Relaxed structures from a DFT study of the aqueous equilibrium [Au(H2O)2]⁺ + C2H7NO ⇌ [Au(C2H7NO)(H2O)]⁺ + H2O; ligand, in any protonation state: ethanolamine

They can include metastable forms and fragments. Learned potentials proposed many of the starting structures.

A dissolved species (1 Au, 2 C, 9 H, 1 N and 2 O atoms, charge +1, singlet), relaxed in B3LYP-D4 in a continuum of water:
15
pbc="F F F"
Au 1.443 0.536 0.871
N -0.299 -0.539 0.977
C -0.793 -1.195 -0.265
C -1.097 -0.189 -1.361
O -2.059 0.784 -0.961
H -1.03 0.087 1.335
H -0.173 -1.254 1.702
H -1.703 -1.763 -0.01
H -0.028 -1.902 -0.614
H -0.186 0.369 -1.627
H -1.436 -0.738 -2.256
O 3.237 1.614 0.742
H 3.126 2.559 0.951
H -2.918 0.349 -0.841
H 3.917 1.284 1.356

A dissolved species (1 Au, 2 C, 9 H, 1 N and 2 O atoms, charge +1, singlet), relaxed in B3LYP-D4 in a continuum of water:
15
pbc="F F F"
Au -1.245 -1.171 -0.576
N -0.638 0.786 -0.664
C 0.807 1.084 -0.462
C 1.295 0.648 0.908
O 0.563 1.256 1.97
H -1.185 1.311 0.028
H -0.928 1.155 -1.577
H 1.383 0.566 -1.241
H 0.949 2.17 -0.587
H 1.167 -0.439 1.028
H 2.371 0.877 0.986
O -1.934 -3.149 -0.48
H -2.009 -3.567 -1.357
H 0.755 2.206 1.984
H -1.35 -3.73 0.041

A dissolved species (1 Au, 2 C, 9 H, 1 N and 2 O atoms, charge +1, singlet), relaxed in B3LYP-D4 in a continuum of water:
15
pbc="F F F"
Au -1.186 -1.055 -0.687
N -0.567 0.899 -0.646
C 0.886 1.171 -0.454
C 1.408 0.609 0.849
O 0.703 1.22 1.929
H -1.096 1.374 0.094
H -0.872 1.337 -1.522
H 1.436 0.724 -1.293
H 1.032 2.263 -0.48
H 1.27 -0.487 0.872
H 2.489 0.821 0.912
O -1.792 -3.063 -0.731
H -2.434 -3.278 -0.03
H 0.946 0.776 2.755
H -2.222 -3.31 -1.569

A dissolved species (1 Au, 2 C, 9 H, 1 N and 2 O atoms, charge +1, singlet), relaxed in B3LYP-D4 in a continuum of water:
15
pbc="F F F"
Au 0.628 0.875 1.409
N -0.43 1.178 -0.321
C -0.178 0.261 -1.468
C -0.486 -1.181 -1.13
O -1.868 -1.289 -0.79
H -1.428 1.151 -0.085
H -0.248 2.141 -0.624
H 0.877 0.351 -1.759
H -0.804 0.594 -2.311
H -0.245 -1.803 -2.009
H 0.145 -1.516 -0.287
O 1.664 0.609 3.214
H -2.042 -2.185 -0.465
H 2.486 1.131 3.259
H 1.929 -0.317 3.366

A dissolved species (1 Au, 2 C, 9 H, 1 N and 2 O atoms, charge +1, singlet), relaxed in B3LYP-D4 in a continuum of water:
15
pbc="F F F"
Au 0.634 0.84 1.417
N -0.399 1.182 -0.321
C -0.163 0.26 -1.468
C -0.511 -1.173 -1.135
O -1.897 -1.245 -0.801
H -1.4 1.183 -0.094
H -0.186 2.14 -0.62
H 0.895 0.324 -1.752
H -0.775 0.611 -2.315
H -0.283 -1.8 -2.015
H 0.107 -1.527 -0.291
O 1.645 0.514 3.225
H -2.098 -2.138 -0.485
H 2.335 1.179 3.4
H 2.096 -0.349 3.255

A dissolved species with 12 outer waters (1 Au, 2 C, 33 H, 1 N and 14 O atoms, charge +1, singlet), relaxed in B3LYP-D4 in a continuum of water:
51
pbc="F F F"
Au 1.277 1.935 0.431
N -0.26 1.851 -0.92
C 0.015 1.471 -2.329
C 0.641 0.095 -2.468
O -0.2 -0.937 -1.942
H -0.933 1.185 -0.526
H -0.768 2.754 -0.918
H 0.691 2.22 -2.766
H -0.938 1.504 -2.88
H 0.801 -0.105 -3.538
H 1.619 0.062 -1.96
O 2.735 1.976 1.899
H 0.11 -1.19 -1.038
H 3.543 1.449 1.612
H 2.337 1.486 2.693
O -2.836 -0.511 -1.136
H -3.347 -1.272 -1.503
H -1.939 -0.622 -1.528
O 4.853 0.589 1.147
H 4.811 0.392 0.198
H 4.83 -0.292 1.593
O -1.083 1.277 3.029
H -1.427 0.571 2.432
H -0.972 2.049 2.452
O -3.908 -2.705 -2.401
H -3.023 -2.881 -2.808
H -4.079 -3.466 -1.826
O 1.522 0.69 3.835
H 0.582 0.863 3.585
H 1.668 -0.266 3.625
O -1.388 -2.867 -3.494
H -0.885 -2.217 -2.947
H -0.91 -3.704 -3.4
O -1.959 -0.811 1.427
H -2.48 -1.477 1.9
H -2.384 -0.711 0.535
O 0.591 -1.4 0.648
H 1.023 -0.528 0.7
H -0.318 -1.236 1.008
O -2.168 4.035 -1.112
H -2.443 4.43 -0.271
H -2.831 3.322 -1.29
O 1.956 -1.939 3.095
H 1.5 -1.902 2.227
H 2.913 -1.958 2.876
O -3.893 1.964 -1.663
H -3.506 1.065 -1.509
H -4.152 1.969 -2.597
O 4.711 -1.825 2.503
H 5.056 -2.585 2.007
H 5.245 -1.797 3.314
